Relaxed crystal structures

CsMg4Sb2P (P4/mmm), relaxed in r2SCAN+rVV10:
{"group": "P4/mmm", "cell": {"a": 4.574, "c": 11.084}, "sites": [["Cs", "1a", 0, 0, 0], ["Mg", "4i", 0, 0.5, 0.3544], ["Sb", "2h", 0.5, 0.5, 0.2126], ["P", "1b", 0, 0, 0.5]]}

KZn4P3 (R-3m), relaxed in r2SCAN+rVV10:
{"group": "R-3m", "cell": {"a": 4.002, "c": 33.944}, "sites": [["K", "3a", 0, 0, 0], ["P", "3b", 0, 0, 0.5], ["P", "6c", 0, 0, 0.2655], ["Zn", "6c", 0, 0, 0.4136], ["Zn", "6c", 0, 0, 0.1965]]}

Ca2CuZn2P3 (P63/mmc), relaxed in r2SCAN+rVV10:
{"group": "P6_3/mmc", "cell": {"a": 4.003, "c": 21.351}, "sites": [["Ca", "4e", 0, 0, 0.1586], ["Cu", "2c", "1/3", "2/3", 0.25], ["P", "2d", "1/3", "2/3", 0.75], ["P", "4f", "1/3", "2/3", 0.0752], ["Zn", "4f", "1/3", "2/3", 0.9576]]}

Li3Y2P3 (R-3m), relaxed in r2SCAN+rVV10:
{"group": "R-3m", "cell": {"a": 4.068, "c": 29.553}, "sites": [["Li", "3a", 0, 0, 0], ["P", "3b", 0, 0, 0.5], ["P", "6c", 0, 0, 0.2782], ["Y", "6c", 0, 0, 0.1119], ["Li", "6c", 0, 0, 0.366]]}

Li3Y2AsP2 (R-3m), relaxed in r2SCAN+rVV10:
{"group": "R-3m", "cell": {"a": 4.099, "c": 29.862}, "sites": [["Li", "3a", 0, 0, 0], ["As", "3b", 0, 0, 0.5], ["P", "6c", 0, 0, 0.2787], ["Y", "6c", 0, 0, 0.1104], ["Li", "6c", 0, 0, 0.3656]]}

Li3Y2As2P (R-3m), relaxed in r2SCAN+rVV10:
{"group": "R-3m", "cell": {"a": 4.144, "c": 29.958}, "sites": [["Li", "3a", 0, 0, 0], ["P", "3b", 0, 0, 0.5], ["As", "6c", 0, 0, 0.2774], ["Y", "6c", 0, 0, 0.1135], ["Li", "6c", 0, 0, 0.3664]]}

Li3Y2As2P (R3m), relaxed in r2SCAN+rVV10:
{"group": "R3m", "cell": {"a": 4.138, "c": 30.065}, "sites": [["Li", "3a", 0, 0, 0], ["Li", "3a", 0, 0, 0.3648], ["Li", "3a", 0, 0, 0.6331], ["Y", "3a", 0, 0, 0.1124], ["Y", "3a", 0, 0, 0.8899], ["As", "3a", 0, 0, 0.7218], ["As", "3a", 0, 0, 0.5011], ["P", "3a", 0, 0, 0.2783]]}

Li3Y2As2P (R-3m), relaxed in r2SCAN+rVV10:
{"group": "R-3m", "cell": {"a": 4.143, "c": 59.937}, "sites": [["Y", "3a", 0, 0, 0], ["Y", "3b", 0, 0, 0.5], ["Y", "6c", 0, 0, 0.1135], ["As", "6c", 0, 0, 0.6953], ["As", "6c", 0, 0, 0.418], ["P", "6c", 0, 0, 0.8066], ["Li", "6c", 0, 0, 0.0568], ["Li", "6c", 0, 0, 0.3736], ["Li", "6c", 0, 0, 0.7399]]}

Li3Y2As2P (P-3m1), relaxed in r2SCAN+rVV10:
{"group": "P-3m1", "cell": {"a": 4.115, "c": 10.336}, "sites": [["P", "1a", 0, 0, 0], ["Li", "1b", 0, 0, 0.5], ["As", "2d", "1/3", "2/3", 0.3299], ["Y", "2d", "1/3", "2/3", 0.8452], ["Li", "2d", "1/3", "2/3", 0.5728]]}
